Relaxed point defects in AsS (C2/c)

Each is one defect in a periodic cell, named by the atoms that it adds and removes. Nearby atoms may have rearranged, and its site needn't be the most stable one. Unless it was free, the lattice is the bulk crystal's, which may come from another functional.

One interstitial H atom (As24HS24, charge +1), loosely relaxed in r2SCAN+rVV10:
49
Lattice="-9.9557 0 0.0188 -3.0358 -4.6435 -8.6689 -1.9421 -9.287 8.6783" pbc="T T T"
As -9.871 -5.69 -7.52
S -6.251 -6.231 -7.087
H -4.297 -4.636 -7.069
S -3.108 -4.027 -6.809
S -8.735 -4.227 -6.241
S -10.687 -6.852 -5.802
As -7.294 -5.579 -5.181
As -3.947 -2.881 -4.959
As -8.831 -7.666 -4.833
As -4.151 -6.38 -3.754
As -5.715 -8.427 -3.264
As -10.705 -3.77 -3.315
S -12.206 -7.199 -2.854
S -7.252 -2.516 -2.925
S -9.184 -5.143 -2.409
S -4.21 -9.769 -2.246
S -4.66 -5.128 -1.985
S -9.704 -9.862 -1.813
S -6.629 -7.703 -1.333
S -1.642 -3.184 -1.346
As -7.937 -3.728 -1.181
As -12.942 -8.279 -1.054
As -4.9 -6.656 -0.357
As -9.86 -2.164 -0.357
As -9.942 -11.514 -0.31
As -4.998 -11.609 0.18
As -9.949 -7.127 0.402
As -4.878 -2.628 0.471
As -6.95 -10.104 1.053
As -1.947 -5.613 1.216
S -13.257 -10.806 1.383
S -8.25 -6.098 1.434
S -10.139 -8.776 1.918
S -5.166 -4.193 2.049
S -5.75 -8.766 2.395
S -10.719 -4.205 2.529
S -7.714 -11.437 2.704
S -2.665 -6.867 2.919
As -4.27 -10.152 3.333
As -9.179 -5.565 3.417
As -10.697 -7.672 3.771
As -11.114 -10.98 4.93
As -6.101 -6.332 5.02
As -7.646 -8.433 5.342
S -4.198 -7.187 5.882
S -6.151 -9.832 6.265
S -11.622 -9.837 6.771
S -8.599 -7.883 7.308
As -4.961 -8.426 7.563

One interstitial H atom (As24HS24, charge -1), loosely relaxed in r2SCAN+rVV10:
49
Lattice="-9.9557 0 0.0188 -3.0358 -4.6435 -8.6689 -1.9421 -9.287 8.6783" pbc="T T T"
As -9.99 -5.738 -7.494
S -3.29 -4.152 -6.808
H -12.186 -6.729 -6.447
S -8.851 -4.246 -6.245
S -10.952 -6.974 -5.886
As -7.027 -5.321 -5.438
As -3.892 -3 -5.034
As -8.021 -7.423 -4.542
As -4.306 -6.376 -3.822
As -5.906 -8.377 -3.472
As -10.687 -3.829 -3.404
S -12.4 -7.252 -2.901
S -7.26 -2.473 -2.949
S -9.147 -5.123 -2.412
S -4.839 -5.098 -2.078
S -9.767 -9.891 -1.863
S -4.196 -9.947 -1.839
S -1.685 -3.191 -1.469
S -6.762 -7.75 -1.433
As -7.991 -3.638 -1.184
As -3.13 -8.259 -1.003
As -5.106 -6.637 -0.452
As -9.956 -2.105 -0.458
As -9.945 -11.557 -0.356
As -4.866 -11.798 0.24
As -9.94 -7.147 0.358
As -5.021 -2.69 0.569
As -6.795 -10.201 0.967
As -2.02 -5.718 1.105
S -3.286 -1.429 1.233
S -8.314 -6.014 1.422
S -13.133 -10.906 1.452
S -10.066 -8.762 1.908
S -5.608 -8.823 2.286
S -5.012 -4.116 2.272
S -10.902 -4.229 2.42
S -7.653 -11.363 2.679
S -2.698 -6.957 2.832
As -4.21 -10.262 3.315
As -9.293 -5.48 3.375
As -10.711 -7.646 3.73
As -11.122 -11.005 4.841
As -6.077 -6.324 4.973
As -7.558 -8.469 5.255
S -4.17 -7.108 5.851
S -6.024 -9.816 6.185
S -11.691 -9.816 6.638
S -8.539 -7.977 7.219
As -4.897 -8.397 7.524

One interstitial H atom (As24HS24, atomic moments summing to 0.6 μB), loosely relaxed in r2SCAN+rVV10:
49
Lattice="-9.9557 0 0.0188 -3.0358 -4.6435 -8.6689 -1.9421 -9.287 8.6783" pbc="T T T"
As -9.937 -5.579 -7.595
S -3.411 -4.116 -6.852
S -8.786 -4.213 -6.224
S -10.935 -6.958 -6.119
H -11.952 -6.057 -6.014
As -7.115 -5.464 -5.355
As -3.9 -2.974 -5.004
As -8.248 -7.574 -4.632
As -4.181 -6.389 -3.816
As -5.689 -8.495 -3.394
As -10.657 -3.846 -3.395
S -12.211 -7.192 -2.972
S -7.244 -2.525 -2.862
S -4.122 -9.839 -2.352
S -9.139 -5.185 -2.426
S -4.709 -5.191 -2.017
S -9.629 -9.834 -1.905
S -1.689 -3.266 -1.465
S -6.602 -7.851 -1.42
As -12.898 -8.35 -1.178
As -7.989 -3.741 -1.143
As -9.922 -11.472 -0.39
As -4.903 -6.779 -0.439
As -9.972 -2.211 -0.401
As -5.046 -11.779 0.293
As -10.044 -7.185 0.359
As -5.058 -2.633 0.477
As -6.948 -10.167 1.1
As -2.023 -5.624 1.155
S -3.308 -1.536 1.314
S -13.266 -10.84 1.364
S -8.325 -6.175 1.384
S -10.264 -8.808 1.896
S -5.277 -4.122 2.154
S -5.696 -8.804 2.374
S -10.763 -4.223 2.442
S -7.716 -11.368 2.821
S -2.746 -6.837 2.879
As -4.237 -10.227 3.311
As -9.241 -5.595 3.363
As -10.786 -7.669 3.736
As -11.088 -11.019 4.921
As -6.016 -6.327 4.942
As -7.613 -8.382 5.25
S -4.159 -7.214 5.835
S -6.165 -9.801 6.215
S -11.685 -9.878 6.737
S -8.588 -7.791 7.195
As -4.958 -8.431 7.527

One interstitial Ag atom (AgAs24S24, charge +1), loosely relaxed in r2SCAN+rVV10:
49
Lattice="-9.9557 0 0.0188 -3.0358 -4.6435 -8.6689 -1.9421 -9.287 8.6783" pbc="T T T"
As -9.935 -5.538 -7.616
S -6.26 -5.836 -7.306
S -3.284 -4.117 -6.77
S -8.865 -4.088 -6.277
S -10.596 -6.888 -5.943
As -7.268 -5.352 -5.34
As -8.676 -7.524 -4.98
As -3.78 -2.992 -4.916
As -4.217 -6.324 -3.772
As -5.722 -8.425 -3.356
As -10.721 -3.741 -3.399
S -12.243 -7.133 -2.935
S -7.231 -2.595 -2.756
S -4.194 -9.78 -2.431
S -9.317 -5.179 -2.388
S -9.62 -9.73 -2.009
S -4.749 -5.185 -1.932
S -1.773 -3.102 -1.497
S -11.591 -12.326 -1.398
S -6.639 -7.86 -1.375
As -12.918 -8.348 -1.192
As -8.182 -3.739 -1.119
As -9.852 -11.305 -0.42
As -4.933 -6.805 -0.391
As -10.06 -2.118 -0.373
As -4.826 -2.287 0.272
As -5.085 -11.786 0.355
As -9.972 -7.411 0.531
Ag -6.941 -4.873 0.789
As -11.777 -5.636 1.116
As -6.971 -10.211 1.243
S -13.29 -10.774 1.325
S -8.256 -6.652 1.799
S -4.884 -3.946 1.842
S -10.455 -8.943 2.089
S -10.528 -4.282 2.417
S -5.713 -8.818 2.481
S -2.828 -6.699 2.772
S -7.653 -11.433 2.979
As -4.183 -10.21 3.322
As -9.332 -5.749 3.612
As -11.063 -7.688 3.836
As -6.08 -6.286 4.855
As -11.023 -10.992 4.986
As -7.646 -8.337 5.308
S -4.176 -7.116 5.712
S -6.146 -9.709 6.252
S -11.614 -9.811 6.779
As -4.913 -8.27 7.47

One interstitial Ag atom (AgAs24S24, charge -1), relaxed in r2SCAN+rVV10:
49
Lattice="-9.9557 0 0.0188 -3.0358 -4.6435 -8.6689 -1.9421 -9.287 8.6783" pbc="T T T"
As -9.935 -5.626 -7.501
S -6.242 -5.84 -7.363
S -3.335 -4.102 -6.793
S -8.823 -4.131 -6.243
S -10.502 -6.964 -5.799
As -7.171 -5.368 -5.357
As -8.512 -7.574 -4.938
As -3.864 -2.977 -4.943
As -3.977 -6.386 -3.762
As -5.475 -8.45 -3.653
As -10.697 -3.753 -3.417
S -7.229 -2.542 -2.814
S -4.195 -9.967 -2.688
S -12.127 -7.154 -2.676
S -9.26 -5.158 -2.398
S -4.77 -5.118 -2.063
S -9.754 -9.751 -1.946
S -6.506 -7.982 -1.51
S -1.757 -3.113 -1.531
S -11.634 -12.414 -1.348
As -8.127 -3.709 -1.144
As -12.822 -7.885 -0.632
As -5.061 -6.673 -0.459
As -9.887 -11.365 -0.406
As -10.042 -2.14 -0.393
As -4.836 -2.332 0.287
As -5.06 -11.747 0.352
As -9.755 -7.412 0.543
As -11.813 -5.972 0.672
Ag -6.927 -4.88 0.768
As -6.968 -10.161 1.185
S -13.281 -10.793 1.407
S -4.811 -3.982 1.839
S -8.264 -6.512 1.909
S -10.379 -8.983 2.051
S -5.735 -8.796 2.462
S -2.853 -6.747 2.547
S -7.705 -11.404 2.906
S -10.618 -4.115 2.912
As -4.24 -10.206 3.358
As -11.186 -7.735 3.736
As -9.658 -5.671 4.092
As -11.045 -10.968 4.946
As -6.299 -6.248 4.85
As -7.764 -8.353 5.301
S -4.323 -7.038 5.595
S -6.194 -9.701 6.188
S -11.626 -9.807 6.762
As -4.935 -8.244 7.359

One interstitial Ag atom (AgAs24S24, charge -2, atomic moments summing to 0.5 μB), relaxed in r2SCAN+rVV10:
49
Lattice="-9.9557 0 0.0188 -3.0358 -4.6435 -8.6689 -1.9421 -9.287 8.6783" pbc="T T T"
S -6.321 -5.742 -7.402
S -3.329 -4.114 -6.778
S -8.907 -4.012 -6.122
S -10.534 -6.956 -5.876
As -7.28 -5.255 -5.375
As -8.574 -7.506 -4.982
As -3.825 -2.978 -4.927
As -5.48 -8.489 -3.652
As -4.014 -6.398 -3.741
As -10.627 -3.77 -3.409
S -7.192 -2.531 -2.773
S -4.179 -9.984 -2.669
S -12.145 -7.148 -2.673
S -9.197 -5.158 -2.391
S -4.805 -5.151 -2.034
S -9.755 -9.767 -1.933
S -6.497 -8.032 -1.484
S -1.725 -3.094 -1.527
S -11.621 -12.44 -1.364
As -8.094 -3.637 -1.048
As -12.816 -7.888 -0.629
As -9.881 -11.4 -0.4
As -5.073 -6.709 -0.427
As -9.996 -2.103 -0.378
As -4.879 -2.303 0.24
As -5.067 -11.769 0.357
As -9.768 -7.42 0.538
As -11.813 -5.967 0.669
Ag -6.913 -4.906 0.847
As -6.99 -1.118 0.937
As -6.963 -10.176 1.2
S -13.278 -10.804 1.381
S -4.786 -3.941 1.816
S -8.279 -6.544 1.921
S -10.401 -8.996 2.041
S -5.709 -8.8 2.449
S -2.857 -6.743 2.543
S -7.672 -11.402 2.938
S -10.622 -4.145 2.937
As -4.207 -10.207 3.343
As -11.203 -7.752 3.732
As -9.654 -5.705 4.102
As -6.283 -6.23 4.847
As -10.999 -11.009 4.945
As -7.74 -8.346 5.284
S -4.31 -7.024 5.59
S -6.166 -9.698 6.157
S -11.609 -9.787 6.748
As -4.915 -8.254 7.349

One interstitial Ag atom (AgAs24S24, atomic moments summing to 0.5 μB), relaxed in r2SCAN+rVV10:
49
Lattice="-9.9557 0 0.0188 -3.0358 -4.6435 -8.6689 -1.9421 -9.287 8.6783" pbc="T T T"
As -9.912 -5.563 -7.581
S -6.242 -5.863 -7.294
S -3.26 -4.08 -6.835
S -8.828 -4.101 -6.265
S -10.566 -6.891 -5.894
As -7.231 -5.365 -5.321
As -3.771 -2.99 -4.963
As -8.637 -7.536 -4.946
As -4.109 -6.334 -3.77
As -5.601 -8.467 -3.405
As -10.709 -3.774 -3.383
S -12.184 -7.101 -2.832
S -7.244 -2.542 -2.762
S -4.118 -9.833 -2.568
S -9.256 -5.176 -2.39
S -9.707 -9.739 -2.005
S -4.757 -5.151 -1.981
S -1.756 -3.177 -1.47
S -11.63 -12.366 -1.412
S -6.576 -7.896 -1.415
As -8.136 -3.731 -1.115
As -12.86 -8.172 -0.967
As -9.916 -11.315 -0.422
As -4.923 -6.753 -0.407
As -10.053 -2.167 -0.35
As -5.071 -11.72 0.308
As -4.817 -2.32 0.296
As -10.013 -7.424 0.502
Ag -6.939 -4.911 0.809
As -11.827 -5.757 1.011
As -6.982 -10.182 1.212
S -13.289 -10.716 1.312
S -8.283 -6.643 1.811
S -4.879 -3.966 1.868
S -10.448 -8.958 2.095
S -10.603 -4.257 2.443
S -5.738 -8.803 2.473
S -2.859 -6.735 2.747
S -7.649 -11.442 2.935
As -4.193 -10.184 3.309
As -9.428 -5.696 3.641
As -11.093 -7.685 3.833
As -6.146 -6.279 4.854
As -11.066 -10.978 4.999
As -7.674 -8.358 5.292
S -4.229 -7.073 5.72
S -6.151 -9.703 6.25
S -11.67 -9.832 6.809
As -4.947 -8.241 7.471

One interstitial Ag atom (AgAs24S24, charge -3), loosely relaxed in r2SCAN+rVV10:
49
Lattice="-9.9557 0 0.0188 -3.0358 -4.6435 -8.6689 -1.9421 -9.287 8.6783" pbc="T T T"
S -6.361 -5.816 -7.082
S -2.899 -4.019 -6.801
S -10.693 -6.89 -6.032
S -8.918 -3.941 -5.758
As -3.766 -2.872 -5.065
As -8.884 -7.5 -4.887
As -7.505 -5.362 -4.876
As -4.19 -6.225 -3.857
As -10.442 -3.882 -3.572
As -5.701 -8.345 -3.469
S -12.233 -7.098 -3.042
S -9.036 -5.33 -2.705
S -7.24 -2.387 -2.685
S -4.199 -9.742 -2.535
S -4.677 -5.117 -1.98
S -9.819 -9.81 -1.786
S -6.626 -7.772 -1.495
As -12.888 -8.338 -1.292
S -1.515 -3.525 -1.313
As -7.958 -12.75 -0.719
As -7.811 -3.261 -0.665
As -4.87 -6.8 -0.513
As -10.131 -11.516 -0.304
As -10.063 -2.189 -0.253
As -4.765 -11.754 0.258
As -9.921 -7.054 0.345
As -4.653 -2.437 0.394
As -7.053 -10.762 0.588
As -6.891 -1.309 0.688
As -1.94 -5.592 1.178
S -13.383 -10.325 1.341
S -8.253 -5.992 1.427
S -10.07 -8.724 1.843
S -4.837 -4.021 2.092
Ag -5.476 -6.383 2.172
S -10.729 -4.167 2.495
S -7.631 -11.578 2.641
S -6.09 -8.68 2.632
S -2.604 -6.866 2.923
As -4.45 -9.925 3.449
As -9.196 -5.529 3.42
As -10.618 -7.703 3.748
As -11.088 -10.963 5.07
As -7.505 -8.48 5.124
As -6.054 -6.302 5.07
S -6.09 -9.951 5.852
S -4.202 -7.1 6.003
S -11.868 -9.851 6.862
S -8.602 -7.959 7.158

One interstitial O atom (As24OS24, charge -2), loosely relaxed in r2SCAN+rVV10:
49
Lattice="-9.9557 0 0.0188 -3.0358 -4.6435 -8.6689 -1.9421 -9.287 8.6783" pbc="T T T"
As -9.962 -5.595 -7.696
S -3.295 -4.11 -6.866
S -8.754 -4.139 -6.48
S -10.748 -6.733 -5.941
As -7.331 -5.485 -5.377
As -8.883 -7.549 -4.985
As -3.823 -3.024 -4.991
As -10.591 -3.379 -3.797
As -4.257 -6.32 -3.698
As -5.724 -8.44 -3.256
S -9.346 -5.031 -2.908
S -12.284 -7.053 -2.807
S -7.184 -2.492 -2.64
S -4.186 -9.726 -2.255
S -1.884 -2.911 -2.056
S -9.724 -9.719 -1.873
S -4.842 -5.14 -1.906
S -11.689 -12.328 -1.381
S -6.668 -7.809 -1.278
As -8.239 -3.913 -1.281
As -12.968 -8.223 -1.037
As -10.003 -11.317 -0.31
As -4.982 -6.704 -0.3
As -10.307 -2.814 -0.325
O -10.596 -4.641 -0.086
As -5.023 -11.716 0.337
As -4.961 -2.565 0.318
As -9.915 -7.185 0.636
As -11.73 -5.478 1.107
As -6.992 -10.204 1.194
S -13.283 -10.708 1.43
S -3.281 -1.532 1.367
S -8.243 -6.079 1.668
S -5.23 -4.119 1.927
S -10.073 -8.812 2.148
S -5.793 -8.789 2.471
S -10.812 -4.222 2.837
S -7.699 -11.47 2.893
S -2.693 -6.907 3.102
As -4.27 -10.161 3.392
As -9.23 -5.561 3.618
As -10.808 -7.66 3.958
As -6.082 -6.249 5.006
As -10.877 -10.604 5.168
As -7.676 -8.312 5.347
S -4.228 -7.11 5.948
S -6.216 -9.692 6.326
S -11.683 -9.77 6.967
As -5.042 -8.286 7.645

One interstitial O atom (As24OS24), loosely relaxed in r2SCAN+rVV10:
49
Lattice="-9.9557 0 0.0188 -3.0358 -4.6435 -8.6689 -1.9421 -9.287 8.6783" pbc="T T T"
As -9.921 -5.682 -7.581
S -6.276 -6.119 -7.231
S -3.165 -4.095 -6.776
S -8.793 -4.171 -6.344
S -10.697 -6.79 -5.811
As -7.283 -5.468 -5.316
As -3.792 -2.987 -4.951
As -8.805 -7.559 -4.868
As -4.323 -6.269 -3.776
As -10.667 -3.662 -3.431
As -5.773 -8.417 -3.322
S -12.334 -6.97 -2.871
S -7.238 -2.41 -2.871
S -4.169 -9.677 -2.372
S -9.196 -5.033 -2.43
S -4.971 -5.095 -2.022
S -9.832 -9.778 -1.875
S -1.707 -3.026 -1.538
S -6.734 -7.801 -1.403
As -8.037 -3.586 -1.154
As -3.085 -8.131 -1.122
As -5.034 -6.65 -0.383
As -9.992 -2.009 -0.444
As -9.999 -11.388 -0.311
O -2.904 -5.493 0.151
As -4.88 -11.751 0.371
As -4.893 -2.603 0.439
As -9.662 -7.22 0.455
As -6.856 -10.225 1.126
As -11.696 -5.849 1.3
S -13.184 -10.701 1.477
S -8.133 -5.955 1.469
S -9.905 -8.738 2.077
S -5.123 -4.138 2.064
S -5.728 -8.787 2.447
S -10.789 -4.087 2.415
S -7.622 -11.464 2.82
S -2.599 -6.927 3.039
As -4.23 -10.15 3.406
As -9.184 -5.301 3.389
As -10.552 -7.528 3.865
As -11.053 -10.869 4.895
As -6.144 -6.276 5.005
As -7.639 -8.395 5.374
S -4.24 -7.043 5.911
S -6.112 -9.728 6.326
S -11.647 -9.693 6.686
S -8.627 -7.819 7.32
As -4.973 -8.278 7.616

One interstitial O atom (As24OS24, charge -1, atomic moments summing to 0.6 μB), loosely relaxed in r2SCAN+rVV10:
49
Lattice="-9.9557 0 0.0188 -3.0358 -4.6435 -8.6689 -1.9421 -9.287 8.6783" pbc="T T T"
As -9.835 -5.694 -7.529
S -6.281 -6.079 -7.085
S -3.095 -4.189 -6.751
S -8.676 -3.948 -5.917
S -10.686 -6.766 -5.703
As -7.321 -5.425 -5.112
As -3.703 -3.043 -4.938
As -8.837 -7.55 -4.775
As -4.33 -6.31 -3.687
As -10.727 -3.896 -3.423
As -5.814 -8.438 -3.273
S -12.359 -7.079 -2.784
S -7.424 -2.379 -2.847
S -9.168 -5.116 -2.412
S -4.269 -9.748 -2.308
S -4.932 -5.151 -1.889
S -9.796 -9.846 -1.84
S -1.894 -3.317 -1.566
S -6.764 -7.841 -1.317
As -13.058 -8.273 -1.045
As -8.168 -3.442 -1.012
As -10.241 -2.163 -0.416
As -10.002 -11.48 -0.306
As -5.087 -6.741 -0.317
O -7.967 -1.472 -0.031
As -4.881 -11.873 0.369
As -9.944 -7.08 0.402
As -4.813 -2.632 0.55
As -6.891 -10.383 1.122
As -1.978 -5.582 1.172
S -13.193 -10.754 1.427
S -8.282 -6.033 1.476
S -10.128 -8.736 1.921
S -5.113 -4.166 2.156
S -5.769 -8.877 2.371
S -10.791 -4.156 2.506
S -7.572 -11.579 2.867
S -2.693 -6.847 2.873
As -4.21 -10.16 3.353
As -9.264 -5.508 3.435
As -10.744 -7.658 3.766
As -11.289 -10.982 4.918
As -6.188 -6.337 4.999
As -7.699 -8.455 5.362
S -4.28 -7.149 5.849
S -6.179 -9.814 6.296
S -12.036 -9.839 6.673
S -8.657 -7.864 7.312
As -5.009 -8.377 7.571

One interstitial B atom (As24BS24, charge +3), loosely relaxed in r2SCAN+rVV10:
49
Lattice="-9.9557 0 0.0188 -3.0358 -4.6435 -8.6689 -1.9421 -9.287 8.6783" pbc="T T T"
S -3.012 -4.107 -6.794
S -9.053 -4.294 -6.308
As -7.52 -5.692 -5.455
As -9.004 -7.836 -5.34
As -3.583 -3.088 -4.893
As -4.423 -6.169 -3.707
As -5.801 -8.373 -3.371
As -10.571 -3.846 -3.305
S -12.343 -6.904 -3.039
S -4.118 -9.706 -2.637
S -7.178 -2.497 -2.426
S -9.148 -5.197 -2.184
S -9.778 -9.758 -1.937
S -4.903 -5.238 -1.742
S -1.817 -3.248 -1.505
As -12.842 -8.269 -1.339
S -6.595 -8.06 -1.296
S -11.557 -12.433 -1.238
As -7.881 -12.753 -1.014
As -8.301 -3.613 -0.869
As -9.874 -11.258 -0.275
As -4.884 -6.989 -0.324
As -10.315 -2.061 -0.304
As -4.902 -2.142 -0.16
As -4.892 -11.696 0.414
As -9.784 -6.94 0.449
As -6.937 -0.708 0.633
B -7.436 -4.093 1.075
As -1.926 -5.609 1.192
S -5.513 -4.115 1.272
S -3.36 -1.543 1.328
S -13.164 -10.608 1.437
As -6.898 -10.333 1.356
S -8.104 -5.799 1.678
S -9.764 -8.499 2.02
S -7.828 -2.505 2.147
S -10.854 -4.094 2.545
S -5.76 -8.879 2.639
S -2.645 -6.929 2.823
S -7.522 -11.664 3.052
As -4.118 -10.18 3.434
As -10.696 -7.557 3.832
As -9.443 -5.293 3.797
As -6.155 -6.341 4.959
As -10.944 -10.994 5.141
As -7.591 -8.478 5.468
S -4.201 -7.041 5.821
S -5.974 -9.69 6.472
S -11.751 -9.798 6.836

One interstitial B atom (As24BS24, charge +1), loosely relaxed in r2SCAN+rVV10:
49
Lattice="-9.9557 0 0.0188 -3.0358 -4.6435 -8.6689 -1.9421 -9.287 8.6783" pbc="T T T"
As -9.963 -5.545 -7.483
S -6.311 -5.945 -7.246
S -3.039 -4.144 -6.619
S -8.826 -4.101 -6.184
S -10.68 -6.807 -5.793
As -7.259 -5.425 -5.283
As -8.749 -7.572 -4.948
As -3.668 -2.921 -4.877
As -4.189 -6.275 -3.681
As -5.708 -8.387 -3.371
As -10.968 -4.001 -2.998
S -7.537 -2.584 -2.923
S -12.253 -7.132 -2.788
S -4.213 -9.767 -2.432
S -9.255 -5.155 -1.97
S -9.792 -9.682 -1.925
S -4.785 -5.149 -1.857
S -6.697 -7.818 -1.412
S -1.849 -3.121 -1.151
As -13.016 -8.366 -1.081
As -8.07 -3.471 -0.95
As -10.035 -11.362 -0.451
As -5.013 -6.802 -0.339
As -10.075 -1.934 -0.29
As -9.871 -6.598 0.002
As -4.869 -11.899 0.421
As -4.948 -2.37 0.378
As -6.907 -10.448 1.094
As -2.032 -5.451 1.09
S -8.229 -5.724 1.23
S -13.221 -10.67 1.394
S -9.645 -8.673 1.771
S -5.103 -4.024 1.885
S -5.873 -8.837 2.282
S -10.825 -4.082 2.47
S -2.342 -7.07 2.617
S -7.565 -11.596 2.895
B -10.497 -7.378 2.919
As -9.331 -5.588 3.237
As -4.263 -10.026 3.289
As -9.823 -9.112 3.913
As -6.141 -6.044 4.867
As -11.494 -11.194 4.97
As -7.717 -8.158 5.2
S -4.293 -7.029 5.669
S -6.305 -9.673 6.076
S -11.901 -9.789 6.667
S -8.722 -7.699 7.152
As -5.081 -8.27 7.355

One interstitial B atom (As24BS24, charge -1), loosely relaxed in r2SCAN+rVV10:
49
Lattice="-9.9557 0 0.0188 -3.0358 -4.6435 -8.6689 -1.9421 -9.287 8.6783" pbc="T T T"
S -6.129 -6.073 -6.987
S -3.068 -4.198 -6.791
S -8.881 -4.107 -6.636
S -10.928 -6.991 -5.68
As -7.456 -5.244 -5.354
As -3.54 -3.127 -4.898
As -8.958 -7.092 -4.55
As -4.4 -6.326 -3.569
As -10.407 -3.895 -3.606
As -8.625 -2.045 -3.436
As -5.851 -8.473 -3.172
S -12.399 -7.125 -2.81
S -9.301 -5.69 -2.77
S -4.248 -9.812 -2.379
S -9.511 -9.644 -2.134
S -7.239 -2.902 -1.948
S -1.644 -3.29 -1.78
S -4.903 -5.285 -1.674
As -12.989 -8.39 -1.091
S -6.681 -8 -1.128
As -9.966 -11.213 -0.591
As -10.388 -1.912 -0.451
As -4.967 -6.929 -0.161
As -8.514 -3.52 -0.132
As -4.448 -2.264 0.113
As -5.057 -11.867 0.343
As -6.522 -0.851 0.362
As -9.888 -7.249 0.513
As -1.847 -5.578 1.107
S -13.288 -10.743 1.249
As -6.993 -10.412 1.328
S -5.645 -3.788 1.296
B -7.174 -2.63 1.28
S -8.211 -6.359 1.708
S -10.341 -8.83 2.054
S -5.745 -8.937 2.482
S -10.644 -4.188 2.454
S -2.771 -6.72 2.786
S -7.506 -11.667 3.1
As -4.104 -10.236 3.286
As -9.285 -5.613 3.545
As -10.932 -7.617 3.829
As -5.911 -6.202 4.751
As -7.619 -8.159 5.052
S -4.149 -7.179 5.749
S -6.294 -9.646 6.087
S -11.624 -9.871 6.579
S -8.632 -7.441 6.925
As -5.097 -8.298 7.428

One interstitial B atom (As24BS24, atomic moments summing to 0.5 μB), loosely relaxed in r2SCAN+rVV10:
49
Lattice="-9.9557 0 0.0188 -3.0358 -4.6435 -8.6689 -1.9421 -9.287 8.6783" pbc="T T T"
As -9.877 -5.522 -7.649
S -6.259 -5.997 -7.221
S -3.229 -4.071 -6.692
S -8.747 -4.036 -6.403
S -10.636 -6.722 -5.923
As -7.284 -5.379 -5.332
As -8.76 -7.529 -5.005
As -3.816 -2.925 -4.873
As -4.213 -6.202 -3.705
As -10.48 -3.736 -3.665
As -5.831 -8.252 -3.485
S -12.291 -7.156 -2.906
S -4.373 -9.751 -2.668
S -7.222 -2.336 -2.737
S -9.18 -5.067 -2.457
S -9.793 -9.693 -2.099
S -4.744 -5.194 -1.793
S -11.711 -12.309 -1.463
S -6.793 -7.791 -1.499
As -13.096 -8.461 -1.265
As -7.98 -3.693 -1.133
As -10.03 -11.217 -0.463
S -1.57 -3.538 -0.526
As -5.038 -6.927 -0.388
As -9.778 -2.1 -0.166
As -4.855 -2.417 0.333
As -4.976 -11.765 0.419
As -9.908 -7.484 0.46
As -2.147 -6.322 0.8
B -11.36 -4.467 1.012
As -6.945 -10.236 1.184
S -8.377 -6.105 1.354
S -13.262 -10.686 1.467
S -5.101 -4.043 1.857
S -10.101 -8.88 2.191
S -5.784 -8.785 2.452
S -10.658 -3.827 2.539
S -7.669 -11.435 2.915
S -2.68 -6.822 2.922
As -9.252 -5.463 3.337
As -4.254 -10.109 3.412
As -10.715 -7.505 3.858
As -6.168 -6.298 4.828
As -11.053 -10.936 4.977
As -7.695 -8.372 5.298
S -4.276 -7.054 5.783
S -6.192 -9.659 6.353
S -12.004 -10 6.792
As -5.033 -8.156 7.563

One interstitial B atom (As24BS24, charge +2, atomic moments summing to 0.5 μB), loosely relaxed in r2SCAN+rVV10:
49
Lattice="-9.9557 0 0.0188 -3.0358 -4.6435 -8.6689 -1.9421 -9.287 8.6783" pbc="T T T"
S -3.08 -4.141 -6.706
S -9.053 -4.355 -6.295
As -7.47 -5.689 -5.464
As -8.99 -7.824 -5.216
As -3.674 -3.042 -4.862
As -4.31 -6.207 -3.644
As -5.763 -8.368 -3.322
As -10.502 -3.926 -3.207
S -12.279 -7.027 -2.928
S -7.167 -2.354 -2.664
S -4.159 -9.776 -2.579
S -8.948 -5.095 -2.079
S -9.731 -9.767 -1.924
S -4.79 -5.256 -1.691
S -1.712 -3.277 -1.402
S -11.622 -12.414 -1.342
As -12.855 -8.4 -1.256
S -6.575 -8.011 -1.257
As -8.091 -3.428 -0.824
As -9.926 -11.335 -0.326
As -4.84 -7.002 -0.263
As -10.18 -2.005 -0.316
As -5.022 -2.217 -0.097
As -4.926 -11.789 0.435
As -9.913 -6.868 0.387
As -6.959 -0.843 0.666
As -2.01 -5.518 1.194
B -7.451 -4.146 1.249
As -6.937 -10.355 1.269
S -3.38 -1.6 1.298
S -5.546 -4.205 1.447
S -13.223 -10.663 1.453
S -8.173 -5.847 1.684
S -9.924 -8.483 1.911
S -7.867 -2.61 2.316
S -5.823 -8.869 2.542
S -10.854 -4.107 2.587
S -2.723 -6.87 2.813
S -7.587 -11.631 2.988
As -4.208 -10.148 3.424
As -10.793 -7.606 3.789
As -9.453 -5.4 3.755
As -6.126 -6.314 4.944
As -11.009 -11.022 5.03
As -7.642 -8.421 5.372
S -4.196 -7.067 5.81
S -6.072 -9.699 6.355
S -11.785 -9.792 6.734
As -4.908 -8.201 7.586

One interstitial C atom (As24CS24, charge +2), loosely relaxed in r2SCAN+rVV10:
49
Lattice="-9.9557 0 0.0188 -3.0358 -4.6435 -8.6689 -1.9421 -9.287 8.6783" pbc="T T T"
S -6.39 -6.001 -7.231
S -3.212 -4.109 -6.785
S -9.224 -4.463 -6.31
S -10.924 -7.202 -6.218
As -7.54 -5.633 -5.34
As -8.832 -7.855 -5.114
As -3.837 -2.944 -4.992
As -4.028 -6.182 -3.648
As -5.707 -8.197 -3.401
As -10.757 -3.8 -3.354
S -7.268 -2.545 -3.075
S -12.113 -7.233 -2.89
S -4.251 -9.799 -2.525
S -9.23 -5.13 -2.377
S -9.681 -9.827 -1.867
S -4.501 -5.205 -1.721
S -6.499 -7.847 -1.38
S -1.671 -3.062 -1.427
As -7.971 -3.626 -1.275
As -12.792 -8.432 -1.155
As -9.88 -2.004 -0.51
As -9.903 -11.45 -0.333
As -4.736 -6.914 -0.293
As -4.84 -2.472 0.198
As -4.988 -11.807 0.327
As -9.812 -6.711 0.557
As -6.94 -1.089 0.711
As -6.974 -10.282 1.07
As -1.727 -5.19 1.277
S -13.282 -10.688 1.353
S -8.099 -5.553 1.647
S -5.109 -4.157 1.703
S -10.039 -8.395 2.026
C -8.762 -3.989 2.088
S -5.848 -8.801 2.345
S -7.7 -11.497 2.78
S -2.766 -6.441 2.764
S -10.269 -4.058 2.878
As -4.291 -10.101 3.293
As -11.156 -7.703 3.831
As -9.682 -5.803 4.485
As -11.148 -11.062 4.748
As -6.167 -6.321 4.929
As -7.69 -8.426 5.316
S -4.242 -7.14 5.726
S -6.165 -9.786 6.231
S -11.632 -9.788 6.516
S -8.604 -7.814 7.299
As -4.94 -8.361 7.467
